Relaxed structures from a DFT study of an adatom of Ti on free-standing monolayer SnO

They can include metastable forms and reference structures, such as a clean host or a free molecule. Learned potentials proposed many of the starting structures, and made any amorphous part.

A slab (O50Sn50Ti, net moment 4 μB), relaxed in HSE06:
101
Lattice="18.8887 0 0 0 18.8887 0 0 0 18" pbc="T T F"
Sn 17.263 16.746 6.904
Sn 2.137 12.981 6.994
Sn 17.092 13.103 7.047
Sn 13.399 1.722 7.112
Sn 17.098 1.933 7.065
Sn 2.006 16.874 7.104
Sn 13.156 16.948 7.054
Sn 9.444 1.826 7.215
Sn 9.634 5.453 7.197
Sn 5.704 5.59 7.232
Sn 13.309 5.627 7.211
Sn 5.888 9.234 7.184
Sn 1.94 9.387 7.194
Sn 9.549 9.376 7.236
Sn 13.105 9.535 7.25
Sn 16.856 9.554 7.24
Sn 5.771 13.153 7.208
Sn 1.77 1.981 7.263
Sn 5.529 2 7.262
Sn 1.751 5.779 7.257
Sn 16.895 5.832 7.253
Sn 9.363 13.354 7.274
Sn 13.094 13.355 7.268
Sn 5.56 17.122 7.26
Sn 9.261 17.13 7.26
O 0.159 12.801 7.788
O 15.305 16.806 7.843
O 2.275 14.908 7.893
O 17.226 18.688 7.885
O 11.52 1.701 8.209
O 13.44 3.573 8.236
O 16.936 3.86 8.241
O 3.97 9.247 8.217
O 5.902 11.123 8.25
O 11.227 17.11 8.242
O 15.344 1.666 8.323
O 7.481 1.963 8.304
O 7.727 5.471 8.269
O 3.696 5.719 8.307
O 9.644 7.342 8.276
O 13.162 7.576 8.301
O 18.804 9.54 8.29
O 9.444 11.395 8.306
O 17.156 14.89 8.281
O 5.612 15.167 8.299
O 0.205 16.806 8.325
O 13.436 18.689 8.326
O 1.775 0.106 8.375
O 5.507 0.169 8.433
O 3.615 2.046 8.426
O 1.693 3.91 8.418
O 11.532 5.449 8.431
O 18.726 5.844 8.441
O 16.836 7.726 8.448
O 14.928 9.577 8.421
O 2.109 11.14 8.43
O 16.838 11.441 8.403
O 13.045 11.466 8.374
O 4.022 12.988 8.429
O 14.917 13.36 8.419
O 9.276 15.287 8.435
O 3.695 17.099 8.441
O 9.371 0.096 8.528
O 18.742 1.931 8.46
O 9.617 3.583 8.464
O 5.598 3.845 8.528
O 15.054 5.713 8.522
O 5.85 7.367 8.463
O 1.824 7.64 8.488
O 7.782 9.249 8.461
O 11.283 9.458 8.548
O 7.521 13.263 8.51
O 11.22 13.437 8.462
O 13.165 15.325 8.46
O 7.385 17.173 8.476
Sn 15.39 18.612 9.145
Sn 15.184 15.216 9.347
Sn 0.099 11.416 9.375
Sn 3.736 14.976 9.412
Sn 18.812 18.781 9.382
Sn 11.539 3.562 9.495
Sn 15.181 3.7 9.495
Sn 7.757 7.348 9.527
Sn 3.837 7.525 9.525
Sn 3.987 11.127 9.495
Sn 7.631 11.25 9.537
Sn 11.391 18.859 9.49
Sn 3.621 0.079 9.574
Sn 7.418 0.145 9.601
Sn 7.609 3.733 9.554
Sn 3.652 3.894 9.58
Sn 18.735 3.876 9.553
Sn 11.39 7.45 9.552
Sn 14.982 7.669 9.588
Sn 18.789 7.729 9.576
Sn 11.241 11.425 9.583
Sn 14.997 11.48 9.557
Sn 7.408 15.202 9.589
Sn 11.23 15.306 9.562
Sn 18.714 15.229 9.688
Ti 16.755 17.06 11.096

A slab (O50Sn50Ti, net moment 2 μB), relaxed in HSE06:
101
Lattice="18.8887 0 0 0 18.8887 0 0 0 18" pbc="T T F"
Sn 1.934 17.007 7.204
Sn 5.694 1.803 7.284
Sn 5.831 16.755 7.253
Sn 9.406 1.89 7.374
Sn 5.716 5.801 7.417
Sn 17.046 9.211 7.407
Sn 13.262 9.298 7.416
Sn 1.929 9.387 7.427
Sn 17.052 13.122 7.416
Sn 13.39 13.233 7.448
Sn 1.657 13.28 7.418
Sn 5.621 13.268 7.429
Sn 9.61 16.835 7.432
Sn 1.968 1.87 7.471
Sn 2.071 5.691 7.462
Sn 9.274 5.797 7.453
Sn 9.417 9.617 7.476
Sn 5.609 9.685 7.468
Sn 9.627 13.183 7.468
Sn 17.037 17.031 7.467
Sn 17.061 5.411 7.602
Sn 13.078 5.644 7.557
Sn 13.33 17.178 7.713
Sn 13.121 2.014 7.758
O 3.811 16.767 8.135
Sn 16.917 1.798 8.311
O 5.746 18.633 8.326
O 5.705 3.728 8.371
O 7.61 13.208 8.416
O 17.065 15.107 8.413
O 9.424 18.789 8.436
O 7.512 1.765 8.501
O 2.191 3.819 8.541
O 9.236 3.82 8.456
O 5.711 7.782 8.509
O 13.392 11.225 8.463
O 17.019 11.162 8.51
O 1.785 11.315 8.469
O 1.482 15.422 8.521
O 7.682 16.776 8.515
O 1.975 18.672 8.476
O 3.894 1.715 8.575
O 0.206 5.606 8.605
O 15.063 5.564 8.604
O 11.052 5.793 8.647
O 17.062 7.346 8.649
O 9.27 7.78 8.606
O 15.166 9.235 8.573
O 0.028 9.285 8.56
O 11.378 9.447 8.553
O 7.479 9.773 8.606
O 11.612 13.199 8.646
O 3.457 13.413 8.554
O 3.996 5.756 8.701
O 7.455 5.779 8.743
O 13.166 7.462 8.726
O 2.032 7.55 8.676
O 3.764 9.572 8.669
O 5.494 11.597 8.738
O 15.232 13.164 8.655
O 18.81 13.162 8.72
O 9.611 14.949 8.696
O 5.673 15.017 8.695
O 13.432 15.184 8.705
O 11.383 16.922 8.717
O 11.111 1.968 8.756
O 9.59 11.429 8.769
O 15.316 17.067 8.806
O 13.026 0.115 8.896
O 0.414 1.91 8.907
O 12.946 3.957 8.919
O 14.886 2.178 9.067
O 17.171 3.788 9.066
O 18.162 17.415 9.236
Sn 3.898 18.683 9.55
Sn 3.679 15.209 9.647
Sn 7.55 18.744 9.599
Sn 7.465 3.735 9.678
Sn 3.967 3.757 9.711
Sn 15.189 11.169 9.709
Sn 18.862 11.213 9.731
Sn 15.145 7.439 9.794
Sn 0.088 7.461 9.783
Sn 11.216 7.627 9.793
Sn 3.884 7.656 9.81
Sn 7.471 7.751 9.786
Sn 11.534 11.303 9.769
Sn 3.593 11.474 9.766
Sn 7.551 11.52 9.802
Sn 7.642 15.006 9.75
Sn 15.25 15.026 9.818
Sn 18.734 15.221 9.838
Sn 11.094 0.039 9.878
Sn 0.283 3.843 9.941
Sn 11.023 3.857 9.889
Sn 11.489 15.06 9.853
Sn 14.834 4.01 10.128
Ti 16.303 18.237 10.056
Sn 0.44 0.189 10.211
O 17.273 0.948 10.25
Sn 14.03 0.892 10.796

A slab (O50Sn50Ti, charge -1, net moment 3 μB), relaxed in HSE06:
101
Lattice="18.8887 0 0 0 18.8887 0 0 0 18" pbc="T T F"
Sn 13.041 12.995 6.85
Sn 16.844 16.929 6.842
Sn 16.86 1.786 6.932
Sn 13.158 2.022 6.912
Sn 17.203 5.67 6.947
Sn 16.9 13.288 6.871
Sn 2.081 17.021 6.902
Sn 1.811 1.654 6.988
Sn 5.772 1.84 7.024
Sn 9.56 2.086 7.034
Sn 1.835 5.535 7.01
Sn 5.435 5.542 6.995
Sn 9.327 5.778 6.98
Sn 13.335 5.784 6.993
Sn 9.251 9.275 6.978
Sn 5.433 9.435 6.983
Sn 13.285 9.391 6.975
Sn 1.921 9.551 6.994
Sn 17.208 9.551 6.954
Sn 9.395 13.034 7.027
Sn 5.778 13.314 7.029
Sn 1.969 13.468 6.985
Sn 9.621 17.027 7.049
Sn 13.198 16.922 7.126
Sn 5.983 17.075 7.062
O 15.023 12.833 7.657
O 18.817 16.955 7.664
O 12.899 0.145 7.756
O 12.836 14.834 7.785
O 15.05 2.182 7.909
O 17.216 3.689 7.937
O 11.25 9.249 7.938
O 3.756 1.684 8.047
O 11.31 5.886 7.953
O 1.909 7.541 7.994
O 5.316 7.465 8.038
O 17.256 11.496 8.035
O 9.621 0.165 8.111
O 1.766 3.487 8.099
O 7.288 5.678 8.09
O 15.398 5.726 8.09
O 17.256 7.639 8.067
O 7.223 9.307 8.131
O 15.346 9.51 8.056
O 5.563 11.405 8.098
O 1.949 11.593 8.054
O 0.094 13.521 8.133
O 3.866 13.474 8.139
O 9.506 15 8.059
O 16.801 15.204 8.147
O 4.023 17.066 8.069
O 18.766 1.549 8.177
O 7.684 2.008 8.183
O 11.36 2.248 8.245
O 5.561 3.644 8.215
O 9.389 4.041 8.209
O 13.409 7.6 8.231
O 0.184 9.577 8.248
O 9.24 11.023 8.18
O 11.148 12.854 8.221
O 5.917 15.204 8.216
O 16.746 18.611 8.155
O 5.892 0.051 8.278
O 13.259 4.147 8.329
O 3.585 5.449 8.274
O 0.103 5.609 8.3
O 9.219 7.528 8.317
O 3.658 9.544 8.313
O 13.144 11.077 8.286
O 7.594 13.131 8.284
O 1.985 15.367 8.267
O 11.35 16.967 8.317
O 7.827 17.08 8.304
O 1.882 18.682 8.263
O 14.468 16.9 8.835
Sn 18.868 15.31 9.128
Sn 18.78 18.622 9.14
Sn 15.189 3.821 9.227
Sn 15.129 11.391 9.174
Sn 11.491 0.125 9.267
Sn 3.666 3.551 9.314
Sn 18.844 3.605 9.289
Sn 7.515 3.858 9.331
Sn 11.354 4.062 9.343
Sn 3.621 7.506 9.318
Sn 7.271 7.49 9.306
Sn 0.117 7.6 9.31
Sn 11.311 7.568 9.268
Sn 15.345 7.621 9.254
Sn 11.228 11.055 9.317
Sn 7.423 11.198 9.33
Sn 0.09 11.548 9.27
Sn 3.755 11.502 9.308
Sn 11.389 14.915 9.252
Sn 3.959 15.266 9.333
Sn 3.903 18.838 9.322
Sn 7.818 0.119 9.376
Sn 7.773 15.095 9.373
Sn 15.412 15.324 9.842
Sn 15.366 18.499 9.836
Ti 17.66 16.932 11.158

A slab (O50Sn50Ti, charge -1, net moment 1 μB), relaxed in HSE06:
101
Lattice="18.8887 0 0 0 18.8887 0 0 0 18" pbc="T T F"
Sn 17.154 9.264 7.229
Sn 1.721 16.965 7.219
Sn 2.159 5.647 7.295
Sn 2.055 9.444 7.325
Sn 13.183 9.357 7.337
Sn 5.745 1.667 7.354
Sn 1.881 1.792 7.362
Sn 17.069 5.521 7.409
Sn 5.72 5.688 7.381
Sn 13.313 13.111 7.444
Sn 17.093 13.21 7.398
Sn 9.51 1.873 7.487
Sn 13.053 5.729 7.47
Sn 9.24 5.776 7.458
Sn 9.264 9.589 7.47
Sn 5.588 9.697 7.456
Sn 9.536 13.202 7.506
Sn 1.701 13.422 7.455
Sn 5.59 13.406 7.508
Sn 5.74 16.876 7.45
Sn 9.73 16.872 7.56
Sn 17.456 17.003 7.562
Sn 13.117 2.048 7.761
Sn 16.921 1.915 8.025
Sn 13.502 17.139 7.995
O 15.214 9.277 8.305
O 3.775 1.63 8.434
O 5.714 3.564 8.409
O 2.179 3.795 8.384
O 0.245 5.641 8.354
O 15.072 5.712 8.429
O 5.656 7.704 8.389
O 0.182 9.275 8.395
O 17.164 11.114 8.376
O 1.861 11.386 8.385
O 3.787 16.939 8.448
O 9.285 3.856 8.518
O 17.137 7.421 8.497
O 2.148 7.508 8.477
O 11.235 9.442 8.456
O 15.269 12.962 8.499
O 7.586 13.303 8.548
O 1.696 18.683 8.514
O 7.649 1.726 8.577
O 11.067 5.869 8.578
O 13.147 7.578 8.645
O 9.164 7.739 8.616
O 13.307 11.145 8.562
O 11.446 13.06 8.619
O 3.515 13.501 8.592
O 16.973 15.092 8.595
O 7.729 16.867 8.571
O 5.768 18.727 8.613
O 9.591 18.782 8.599
O 0.295 2.041 8.748
O 4.025 5.635 8.658
O 7.392 5.701 8.733
O 3.795 9.593 8.688
O 7.35 9.716 8.686
O 9.415 11.37 8.747
O 5.492 11.651 8.713
O 18.832 13.182 8.722
O 13.392 14.829 8.736
O 9.645 15.002 8.743
O 1.524 15.405 8.719
O 12.991 4.06 8.842
O 5.67 15.127 8.812
O 11.174 2.035 8.885
O 17.119 3.92 8.887
O 11.537 16.892 8.917
O 13.099 0.225 8.972
O 14.923 2.256 8.965
Sn 3.901 3.649 9.628
Sn 0.18 7.465 9.587
Sn 15.189 7.547 9.616
Sn 15.271 11.094 9.586
Sn 0.043 11.191 9.625
O 18.124 17.283 9.631
Sn 3.741 18.738 9.644
Sn 7.483 3.689 9.709
Sn 0.278 3.929 9.744
Sn 3.89 7.583 9.718
Sn 11.186 7.67 9.734
Sn 3.604 11.52 9.75
O 14.775 16.855 9.666
Sn 7.648 18.756 9.739
O 17.159 0.834 9.784
Sn 7.367 7.694 9.767
Sn 11.4 11.234 9.756
Sn 7.474 11.525 9.837
Sn 7.653 15.096 9.823
Sn 3.609 15.278 9.789
Sn 11.11 3.952 9.901
Sn 11.512 14.94 9.903
Ti 16.222 18.05 9.907
Sn 11.226 0.054 10.012
Sn 14.967 4.131 9.965
Sn 15.158 14.754 9.957
Sn 18.715 15.111 9.999
Sn 0.326 0.304 10.174
Sn 14.223 1.052 10.781

A slab (O50Sn50Ti, charge -1, net moment 3 μB), relaxed in HSE06:
101
Lattice="18.8887 0 0 0 18.8887 0 0 0 18" pbc="T T F"
Sn 2.14 12.965 6.809
Sn 17.08 1.882 7.031
Sn 17.086 13.196 6.95
Sn 17.308 16.748 6.997
Sn 1.927 16.887 7.032
Sn 13.186 17 6.983
Sn 13.407 1.71 7.06
Sn 9.42 1.852 7.098
Sn 5.49 2.043 7.129
Sn 9.627 5.472 7.089
Sn 5.697 5.644 7.11
Sn 13.292 5.623 7.108
Sn 1.737 5.808 7.133
Sn 16.855 5.824 7.12
Sn 5.882 9.249 7.07
Sn 1.891 9.408 7.072
Sn 9.544 9.393 7.118
Sn 13.084 9.566 7.121
Sn 16.845 9.61 7.098
Sn 5.755 13.166 7.088
Sn 5.501 17.109 7.12
Sn 9.234 17.154 7.126
Sn 1.762 2.016 7.159
Sn 9.345 13.372 7.153
Sn 13.07 13.395 7.156
O 0.155 12.74 7.538
O 2.354 14.897 7.628
O 15.29 16.856 7.838
O 17.236 18.702 7.982
O 11.483 1.722 8.105
O 16.886 3.866 8.131
O 3.951 9.256 8.075
O 5.903 11.119 8.138
O 11.186 17.149 8.116
O 7.44 1.997 8.172
O 13.42 3.578 8.158
O 7.725 5.51 8.156
O 3.702 5.78 8.163
O 9.648 7.358 8.16
O 13.143 7.595 8.165
O 18.768 9.56 8.158
O 9.433 11.407 8.176
O 13.01 11.479 8.245
O 5.594 15.16 8.164
O 1.803 0.162 8.251
O 5.472 0.186 8.256
O 15.32 1.668 8.301
O 18.771 2.024 8.326
O 3.625 2.109 8.329
O 1.716 3.985 8.325
O 11.517 5.457 8.327
O 18.687 5.858 8.283
O 16.802 7.746 8.279
O 7.791 9.262 8.344
O 14.911 9.606 8.272
O 2.094 11.142 8.309
O 16.802 11.497 8.256
O 4.014 12.966 8.294
O 14.848 13.382 8.334
O 11.187 13.452 8.35
O 17.128 14.9 8.295
O 9.247 15.311 8.292
O 13.108 15.349 8.325
O 3.664 17.102 8.32
O 7.343 17.185 8.327
O 13.39 18.717 8.297
O 9.317 0.121 8.388
O 9.589 3.604 8.35
O 5.593 3.906 8.39
O 15.027 5.733 8.408
O 5.853 7.406 8.362
O 1.79 7.657 8.37
O 11.268 9.473 8.432
O 7.511 13.271 8.39
O 0.249 16.825 8.415
Sn 0.09 11.5 9.232
Sn 15.358 18.623 9.188
Sn 3.659 14.959 9.262
Sn 15.159 15.218 9.305
Sn 3.612 0.096 9.439
Sn 7.365 0.159 9.443
Sn 11.512 3.57 9.39
Sn 15.168 3.716 9.409
Sn 7.578 3.76 9.425
Sn 18.724 3.908 9.423
Sn 7.76 7.373 9.413
Sn 11.389 7.475 9.431
Sn 3.813 7.559 9.396
Sn 14.972 7.702 9.439
Sn 18.738 7.754 9.426
Sn 3.965 11.129 9.366
Sn 7.625 11.265 9.415
Sn 14.981 11.508 9.425
Sn 7.373 15.226 9.448
Sn 11.203 15.34 9.428
Sn 18.875 18.78 9.413
Sn 11.349 18.875 9.383
Sn 3.649 3.952 9.459
Sn 11.226 11.449 9.458
Sn 18.644 15.26 9.887
Ti 16.573 16.97 11.191

A slab (O50Sn50Ti, charge -2, net moment 4 μB), relaxed in HSE06:
101
Lattice="18.8887 0 0 0 18.8887 0 0 0 18" pbc="T T F"
Sn 1.993 2.032 6.75
Sn 2.064 12.984 6.737
Sn 17.098 13.234 6.84
Sn 17.129 1.819 6.892
Sn 5.591 2.032 6.921
Sn 9.677 5.535 6.921
Sn 16.809 5.627 6.931
Sn 1.814 5.78 6.928
Sn 5.847 5.763 6.88
Sn 1.844 9.347 6.909
Sn 5.891 9.296 6.891
Sn 9.676 9.477 6.922
Sn 16.807 9.515 6.924
Sn 5.696 13.056 6.938
Sn 1.967 16.928 6.864
Sn 13.181 16.999 6.892
Sn 17.345 16.955 6.903
Sn 13.316 1.638 6.993
Sn 9.395 1.766 6.968
Sn 13.25 5.526 6.971
Sn 13.191 9.544 6.958
Sn 9.382 13.344 6.984
Sn 13.219 13.457 6.989
Sn 5.488 17.005 6.97
Sn 9.19 17.03 7.01
O 2.244 0.139 7.547
O 0.117 12.772 7.577
O 2.267 14.857 7.608
O 0.124 2.263 7.729
O 15.297 16.967 7.725
O 3.884 5.876 7.853
O 9.761 7.49 7.937
O 3.909 9.228 7.851
O 5.494 0.13 8.025
O 16.805 3.681 7.998
O 7.85 5.653 8.041
O 18.646 5.709 8.032
O 13.175 7.534 7.972
O 16.764 7.596 8.037
O 18.686 9.453 8.001
O 16.78 11.439 8.036
O 13.174 11.541 8.027
O 5.57 14.996 7.998
O 11.146 17.023 7.995
O 11.372 1.644 8.054
O 7.461 1.939 8.084
O 3.771 2.239 8.097
O 13.285 3.532 8.059
O 9.558 3.602 8.11
O 5.779 3.988 8.063
O 7.892 9.361 8.078
O 5.865 11.061 8.078
O 9.559 11.449 8.057
O 3.915 12.853 8.111
O 11.304 13.475 8.104
O 17.182 15.058 8.073
O 17.221 18.828 8.084
O 15.136 1.614 8.212
O 11.466 5.47 8.224
O 14.994 5.602 8.231
O 5.955 7.529 8.196
O 1.762 7.571 8.186
O 14.943 9.53 8.187
O 1.99 11.015 8.203
O 7.509 13.158 8.173
O 15.018 13.449 8.19
O 9.226 15.188 8.198
O 3.723 16.966 8.214
O 7.287 17.04 8.212
O 9.249 18.872 8.225
O 1.922 4.178 8.265
O 11.425 9.546 8.255
O 13.211 15.358 8.253
O 0.34 16.93 8.297
O 13.262 18.644 8.254
Sn 3.579 0.118 9.128
Sn 0.018 11.355 9.113
Sn 3.654 14.924 9.138
Sn 7.62 3.803 9.229
Sn 18.881 3.794 9.16
Sn 3.822 4.035 9.228
Sn 3.864 7.549 9.175
Sn 7.863 7.502 9.222
Sn 18.689 7.584 9.204
Sn 3.889 11.053 9.22
Sn 15.238 15.298 9.153
Sn 15.28 18.637 9.164
Sn 7.306 0.072 9.29
Sn 11.42 3.55 9.267
Sn 15.117 3.596 9.284
Sn 11.447 7.512 9.257
Sn 14.992 7.572 9.261
Sn 7.677 11.243 9.251
Sn 11.371 11.504 9.267
Sn 15.042 11.503 9.264
Sn 7.331 15.087 9.3
Sn 11.233 15.267 9.296
Sn 11.262 18.77 9.288
Sn 18.568 15.397 9.741
Sn 18.601 18.467 9.746
Ti 16.468 16.947 11.263

A slab (O50Sn50Ti, charge -2, net moment 4 μB), relaxed in HSE06:
101
Lattice="18.8887 0 0 0 18.8887 0 0 0 18" pbc="T T F"
Sn 13.068 2.115 6.737
Sn 16.927 1.865 6.831
Sn 13.141 13.073 6.752
Sn 9.431 2.046 6.935
Sn 5.455 5.635 6.919
Sn 17.215 5.582 6.914
Sn 13.292 5.746 6.897
Sn 9.244 5.808 6.885
Sn 9.295 9.337 6.875
Sn 13.321 9.32 6.911
Sn 17.209 9.476 6.922
Sn 5.457 9.572 6.921
Sn 9.546 13.07 6.924
Sn 16.894 13.29 6.889
Sn 1.958 16.988 6.892
Sn 16.678 17.042 6.903
Sn 13.165 17.066 6.87
Sn 1.924 1.646 6.987
Sn 5.749 1.762 6.982
Sn 1.943 5.563 6.953
Sn 1.879 9.578 6.969
Sn 5.743 13.326 6.972
Sn 1.814 13.462 6.993
Sn 5.946 16.954 7.012
Sn 9.64 16.984 6.97
O 12.867 0.247 7.62
O 15.02 2.325 7.565
O 12.891 14.97 7.558
O 15.013 12.852 7.727
O 18.73 17.026 7.721
O 11.229 5.87 7.84
O 11.262 9.22 7.843
O 5.372 7.621 7.938
O 9.553 0.107 7.995
O 1.964 3.568 8.02
O 17.246 3.656 8.029
O 15.337 5.64 7.992
O 17.253 7.504 8.022
O 1.954 7.571 7.971
O 15.372 9.394 8.023
O 7.29 9.45 8.034
O 17.213 11.421 7.991
O 9.636 14.974 8.025
O 3.995 16.96 8.001
O 16.847 0.049 8.075
O 3.832 1.63 8.109
O 11.207 2.248 8.11
O 5.572 3.661 8.051
O 9.266 4.047 8.075
O 7.24 5.748 8.073
O 9.368 11.105 8.066
O 5.578 11.496 8.123
O 1.84 11.571 8.061
O 11.359 12.872 8.108
O 7.681 13.152 8.089
O 3.76 13.451 8.051
O 16.803 15.172 8.083
O 0.13 1.652 8.189
O 7.619 1.951 8.174
O 13.143 4.075 8.191
O 0.188 5.572 8.178
O 13.378 7.525 8.17
O 9.185 7.572 8.192
O 0.132 9.499 8.226
O 3.661 9.637 8.221
O 13.212 10.94 8.234
O 18.88 13.49 8.214
O 5.889 15.106 8.227
O 7.84 16.948 8.219
O 11.404 17.029 8.215
O 5.907 18.804 8.192
O 3.708 5.566 8.253
O 1.872 15.343 8.255
O 14.795 17.068 8.305
O 1.933 18.629 8.252
Sn 11.47 0.178 9.139
Sn 15.119 3.739 9.104
Sn 15.14 11.311 9.147
Sn 11.552 14.986 9.133
Sn 18.792 18.694 9.15
Sn 7.454 3.866 9.247
Sn 11.244 4.048 9.214
Sn 11.281 7.549 9.165
Sn 15.332 7.514 9.192
Sn 7.276 7.604 9.218
Sn 11.321 11.065 9.222
Sn 7.523 11.291 9.232
Sn 18.742 15.357 9.162
Sn 7.798 0.017 9.299
Sn 0.095 3.599 9.258
Sn 3.764 3.606 9.264
Sn 0.133 7.529 9.254
Sn 3.684 7.596 9.255
Sn 0.009 11.506 9.281
Sn 3.709 11.551 9.269
Sn 7.829 15.026 9.294
Sn 3.874 15.213 9.289
Sn 3.906 18.723 9.296
Sn 15.427 15.531 9.748
Sn 15.461 18.601 9.742
Ti 17.567 17.05 11.263

A slab (O50Sn50Ti, charge +2, net moment 2 μB), relaxed in rev-vdW-DF2:
101
Lattice="19.0771 0 0 0 19.0771 0 0 0 18" pbc="T T F"
Sn 18.024 16.908 6.962
O 16.082 17.597 7.785
Sn 13.201 17.183 8.044
Sn 5.882 2.021 8.138
Sn 1.75 13.281 8.135
Sn 9.521 13.313 8.149
Sn 9.341 16.991 8.124
Sn 5.784 17.083 8.143
Sn 2.126 17.394 8.135
Sn 9.559 1.896 8.169
Sn 5.834 5.851 8.236
Sn 1.78 9.299 8.226
Sn 5.598 9.591 8.233
Sn 9.622 9.779 8.228
Sn 5.512 13.282 8.151
Sn 17.219 13.341 8.187
Sn 13.619 13.5 8.223
Sn 13.225 1.893 8.339
Sn 1.967 2.046 8.297
Sn 1.873 5.606 8.33
Sn 13.215 5.782 8.295
Sn 9.611 5.931 8.254
Sn 17.147 9.383 8.268
Sn 13.507 9.63 8.254
Sn 17.042 5.504 8.355
Sn 16.93 1.81 8.634
O 17.677 15.609 8.681
O 18.686 17.933 8.851
O 7.493 13.231 9.138
O 11.303 16.988 9.13
O 5.852 0.02 9.197
O 9.607 3.871 9.243
O 1.713 11.356 9.164
O 11.676 13.49 9.228
O 9.422 18.903 9.239
O 3.985 2.002 9.344
O 7.583 9.772 9.283
O 17.235 11.421 9.339
O 3.939 17.216 9.316
O 2.077 0.068 9.416
O 7.737 1.939 9.416
O 5.918 3.926 9.361
O 13.095 3.851 9.419
O 3.905 5.725 9.379
O 17.092 7.448 9.429
O 13.349 7.718 9.435
O 9.615 7.966 9.418
O 3.624 9.445 9.435
O 11.634 9.815 9.383
O 13.68 11.651 9.378
O 3.44 13.431 9.413
O 5.579 15.105 9.363
O 9.442 15.079 9.436
O 13.59 15.519 9.424
O 1.728 15.682 9.353
Ti 16.807 17.434 9.371
O 13.308 18.813 9.425
O 11.36 1.733 9.511
O 19.072 1.914 9.53
O 18.969 5.511 9.487
O 15.096 5.645 9.478
O 7.782 5.921 9.473
O 1.807 7.429 9.541
O 5.75 7.746 9.463
O 19.002 9.361 9.51
O 5.425 11.494 9.459
O 19.064 13.419 9.508
O 7.526 16.983 9.471
O 1.971 3.793 9.639
O 11.354 5.902 9.621
O 15.346 9.518 9.565
O 9.63 11.624 9.557
O 15.61 13.618 9.609
O 14.887 1.907 9.762
O 16.969 3.678 9.769
O 16.87 0.151 10.193
Sn 19.025 15.344 10.396
Sn 4.048 0.089 10.513
Sn 7.546 11.537 10.545
Sn 3.711 15.307 10.54
Sn 11.399 15.254 10.491
Sn 11.271 18.873 10.506
Sn 7.634 19.048 10.518
Sn 0.18 0.09 10.616
Sn 4.003 3.865 10.614
Sn 7.763 3.9 10.558
Sn 11.305 3.877 10.643
Sn 3.8 7.583 10.64
Sn 7.686 7.852 10.59
Sn 19.057 11.326 10.574
Sn 3.557 11.412 10.556
Sn 11.626 11.647 10.567
Sn 7.498 15.066 10.55
Sn 18.972 7.448 10.684
Sn 15.215 7.579 10.668
Sn 11.475 7.87 10.653
Sn 15.431 11.483 10.661
Sn 19.04 3.766 10.793
Sn 14.981 3.876 10.802
Sn 15.194 15.358 10.802
Sn 14.832 0.126 11.038

A slab (O50Sn50Ti, charge +1, net moment 1 μB), relaxed in rev-vdW-DF2:
101
Lattice="19.0771 0 0 0 19.0771 0 0 0 18" pbc="T T F"
Sn 1.983 17.172 7.211
Sn 5.733 1.858 7.282
Sn 5.872 16.895 7.251
Sn 17.41 17.169 7.302
Sn 9.472 1.917 7.356
Sn 5.661 13.349 7.427
Sn 1.647 13.374 7.418
Sn 9.594 16.977 7.356
Sn 1.995 1.925 7.499
Sn 2.056 5.759 7.527
Sn 5.772 5.896 7.461
Sn 9.395 5.854 7.497
Sn 17.156 9.294 7.494
Sn 13.393 9.367 7.489
Sn 1.87 9.471 7.473
Sn 9.593 9.722 7.519
Sn 5.684 9.776 7.495
Sn 17.157 13.211 7.461
Sn 9.729 13.35 7.459
Sn 13.605 13.381 7.456
Sn 13.431 17.431 7.535
Sn 17.203 5.47 7.64
Sn 13.189 5.651 7.622
Sn 13.243 2.021 7.765
Sn 17.084 1.828 8.243
O 3.854 16.929 8.189
O 17.176 15.31 8.34
O 5.79 18.831 8.307
O 5.746 3.807 8.4
O 7.688 13.32 8.394
O 9.447 18.95 8.381
O 7.559 1.807 8.52
O 9.335 3.839 8.501
O 1.73 11.425 8.532
O 13.561 11.383 8.472
O 1.507 15.531 8.504
O 11.46 17.092 8.515
O 15.7 17.699 8.496
O 2 18.867 8.512
O 3.93 1.756 8.631
O 2.178 3.855 8.64
O 5.78 7.896 8.607
O 7.636 9.88 8.622
O 17.112 11.285 8.614
O 3.48 13.489 8.56
O 11.839 13.47 8.644
O 13.726 15.576 8.628
O 7.696 16.916 8.555
O 0.154 5.631 8.691
O 15.203 5.569 8.673
O 17.19 7.399 8.724
O 9.432 7.852 8.658
O 15.273 9.307 8.714
O 19.031 9.388 8.677
O 11.545 9.567 8.698
O 3.754 9.664 8.667
O 18.93 13.318 8.749
O 5.701 15.11 8.716
O 9.682 15.107 8.741
O 11.21 1.923 8.767
O 4.009 5.847 8.758
O 11.172 5.795 8.757
O 7.551 5.856 8.797
O 13.285 7.488 8.808
O 1.982 7.626 8.761
O 9.772 11.618 8.797
O 5.566 11.669 8.8
O 13.162 0.047 8.897
O 0.351 1.91 8.919
O 15.369 13.366 8.865
O 13.083 3.913 8.989
O 15.034 2.088 9.102
O 17.283 3.772 9.117
O 18.421 17.574 9.168
Sn 3.978 18.873 9.594
Sn 7.598 18.936 9.616
Sn 7.533 3.775 9.733
Sn 3.716 15.307 9.686
Sn 4.015 3.815 9.79
Sn 15.293 11.266 9.849
Sn 19.007 11.334 9.83
Sn 11.697 11.503 9.83
Sn 3.612 11.565 9.817
Sn 7.658 11.644 9.839
Sn 7.692 15.124 9.796
Sn 11.627 15.323 9.811
Sn 15.446 15.287 9.796
Sn 18.924 15.359 9.835
Sn 11.16 19.044 9.833
Sn 0.039 7.523 9.897
Sn 15.259 7.459 9.911
Sn 11.34 7.681 9.913
Sn 3.897 7.762 9.886
Sn 7.592 7.847 9.859
Sn 11.114 3.848 9.957
Sn 0.262 3.857 10.021
O 17.329 0.765 10.136
Ti 16.47 18.227 10.076
Sn 0.487 0.135 10.179
Sn 15.042 3.963 10.185
Sn 14.19 0.729 10.789
